Relaxed structures from a DFT study of one Mg atom on free-standing graphene with a six-atom hole (one ring) whose 6 rim atoms are replaced by N

They can include metastable forms and reference structures, such as a clean host or a free molecule. Learned potentials proposed many of the starting structures, and made any amorphous part.

A slab (C60MgN6), relaxed in r2SCAN+rVV10:
67
Lattice="14.7285 0 0 -7.3642 12.7552 0 0 0 14" pbc="T T F"
C 6.111 0.739 0.038
C 8.599 0.743 0.039
Mg 0.414 0.774 0.032
C 3.6 0.762 0.034
C 11.122 0.77 0.036
N 2.406 1.446 0.03
C 4.861 1.44 0.036
C 7.354 1.447 0.042
C 9.843 1.444 0.041
N 12.29 1.445 0.036
N 0.005 2.833 0.028
C 2.434 2.837 0.026
C 12.28 2.806 0.037
C 4.887 2.866 0.034
C 7.355 2.867 0.044
C 9.825 2.862 0.046
C -1.185 3.524 0.031
C 1.196 3.552 0.023
C 3.653 3.569 0.026
C 6.117 3.574 0.039
C 8.586 3.575 0.048
C 11.058 3.563 0.043
C -1.228 4.956 0.028
C 1.22 4.973 0.017
C 3.668 4.996 0.02
C 6.126 5 0.036
C 8.583 4.999 0.047
C 11.043 4.986 0.043
C -2.46 5.687 0.035
C -0.006 5.691 0.019
C 2.448 5.7 0.014
C 4.901 5.712 0.025
C 7.354 5.711 0.042
C 9.81 5.709 0.046
C -2.468 7.118 0.033
C -0.008 7.11 0.016
C 2.451 7.126 0.011
C 4.906 7.135 0.022
C 7.354 7.139 0.038
C 9.803 7.134 0.044
C -3.701 7.844 0.038
C -1.239 7.829 0.024
C 1.223 7.831 0.012
C 3.682 7.842 0.014
C 6.135 7.859 0.029
C 8.576 7.858 0.041
C -1.242 9.249 0.025
C 1.224 9.25 0.015
C -3.716 9.271 0.036
C 3.695 9.268 0.016
C 6.185 9.293 0.028
C 8.517 9.295 0.037
C -4.939 10.042 0.038
C -2.479 9.966 0.032
C -0.007 9.959 0.022
C 2.461 9.964 0.017
C 4.911 10.028 0.023
N 7.353 9.965 0.033
N -4.938 11.391 0.036
C -2.487 11.384 0.034
C -0.005 11.376 0.029
C 2.473 11.382 0.026
N 4.909 11.376 0.028
C 3.747 12.049 0.03
C -3.755 12.064 0.035
C -1.248 12.082 0.034
C 1.232 12.082 0.031

A slab (C60MgN6, net moment 0.9 μB), relaxed in r2SCAN+rVV10:
67
Lattice="14.7285 0 0 -7.3642 12.7552 0 0 0 14" pbc="T T F"
Mg -0.388 0.721 0.014
C 3.599 0.72 0.012
C 6.124 0.694 0.015
C 8.615 0.693 0.017
C 11.126 0.714 0.016
N 2.426 1.396 0.008
C 4.877 1.395 0.011
C 7.367 1.4 0.016
C 9.861 1.393 0.019
N 12.318 1.402 0.017
N -0.008 2.792 0.009
C 2.443 2.759 0.005
C 4.897 2.813 0.009
C 7.367 2.818 0.018
C 9.837 2.818 0.025
C 12.291 2.785 0.02
C -1.194 3.504 0.016
C 1.183 3.482 0.007
C 3.662 3.514 0.007
C 6.134 3.526 0.014
C 8.604 3.526 0.025
C 11.07 3.522 0.027
C -1.221 4.928 0.02
C 1.226 4.912 0.009
C 3.679 4.939 0.009
C 6.139 4.949 0.018
C 11.057 4.945 0.032
C 8.598 4.952 0.029
C 0.004 5.646 0.015
C 2.455 5.642 0.01
C -2.45 5.652 0.029
C 4.912 5.66 0.015
C 7.368 5.662 0.025
C 9.822 5.663 0.034
C -2.454 7.078 0.031
C 0.007 7.065 0.018
C 2.466 7.073 0.013
C 4.921 7.085 0.017
C 7.369 7.089 0.027
C 9.818 7.087 0.036
C -3.686 7.796 0.036
C -1.226 7.784 0.025
C 1.237 7.784 0.015
C 3.697 7.796 0.015
C 6.147 7.81 0.022
C 8.589 7.81 0.033
C -3.697 9.219 0.034
C -1.226 9.203 0.025
C 1.241 9.203 0.015
C 3.715 9.225 0.014
C 6.206 9.244 0.021
C 8.538 9.246 0.031
C -2.464 9.917 0.029
C 0.005 9.913 0.019
C 2.477 9.919 0.013
N 7.371 9.916 0.025
C -4.916 9.982 0.031
C 4.936 9.992 0.016
N -4.913 11.327 0.025
C -2.475 11.335 0.023
C 0.005 11.329 0.017
C 2.488 11.337 0.013
N 4.939 11.344 0.014
C -3.751 12.004 0.021
C -1.236 12.035 0.018
C 1.245 12.036 0.015
C 3.755 12.016 0.013

A slab (C60MgN6), relaxed in r2SCAN+rVV10:
67
Lattice="14.7285 0 0 -7.3642 12.7552 0 0 0 14" pbc="T T F"
C 3.609 0.744 6.996
C 6.124 0.712 6.998
C 8.604 0.712 7
C 11.11 0.73 7.001
N 2.447 1.418 6.994
C 4.883 1.412 6.995
C 7.361 1.417 6.997
C 9.843 1.41 6.999
N 12.294 1.402 6.998
N 0.003 2.829 6.993
C 2.445 2.765 6.993
C 4.894 2.829 6.993
C 7.362 2.835 6.995
C 9.834 2.828 6.996
C 12.294 2.751 6.996
C -1.162 3.499 6.994
C 1.171 3.501 6.993
C 3.661 3.526 6.993
C 6.132 3.544 6.994
C 8.597 3.545 6.995
C 11.071 3.522 6.996
C -1.22 4.935 6.996
C 1.221 4.934 6.995
C 11.056 4.949 6.996
C 3.674 4.952 6.995
C 6.133 4.962 6.996
C 8.595 4.965 6.996
C -2.447 5.66 6.997
C 0.001 5.654 6.997
C 2.45 5.658 6.997
C 4.904 5.667 6.997
C 7.364 5.684 6.997
C 9.824 5.675 6.997
C -2.455 7.085 7
C 0.002 7.083 7.001
C 2.454 7.082 7.002
C 4.908 7.094 7.002
C 7.361 7.102 7.001
C 9.815 7.106 7
C -3.687 7.808 7.001
C -1.228 7.794 7.002
C 1.229 7.793 7.003
C 3.688 7.798 7.004
C 6.136 7.82 7.003
C 8.584 7.838 7.002
C -3.702 9.23 7.003
C -1.23 9.219 7.004
C 1.239 9.22 7.006
C 3.703 9.225 7.007
C 6.16 9.241 7.005
C 8.54 9.27 7.003
C -2.47 9.932 7.003
C 0 9.927 7.006
C 2.468 9.927 7.007
C -4.925 9.988 7.003
C 4.921 9.956 7.007
N 7.351 9.962 7.005
N -4.934 11.349 7.001
C -2.487 11.35 7.002
C 0.001 11.346 7.005
N 4.95 11.348 7.006
C 2.494 11.354 7.006
C -3.766 12.024 7
C 3.756 12.032 7.005
Mg 6.939 12.022 7.001
C -1.244 12.051 7.002
C 1.245 12.054 7.004
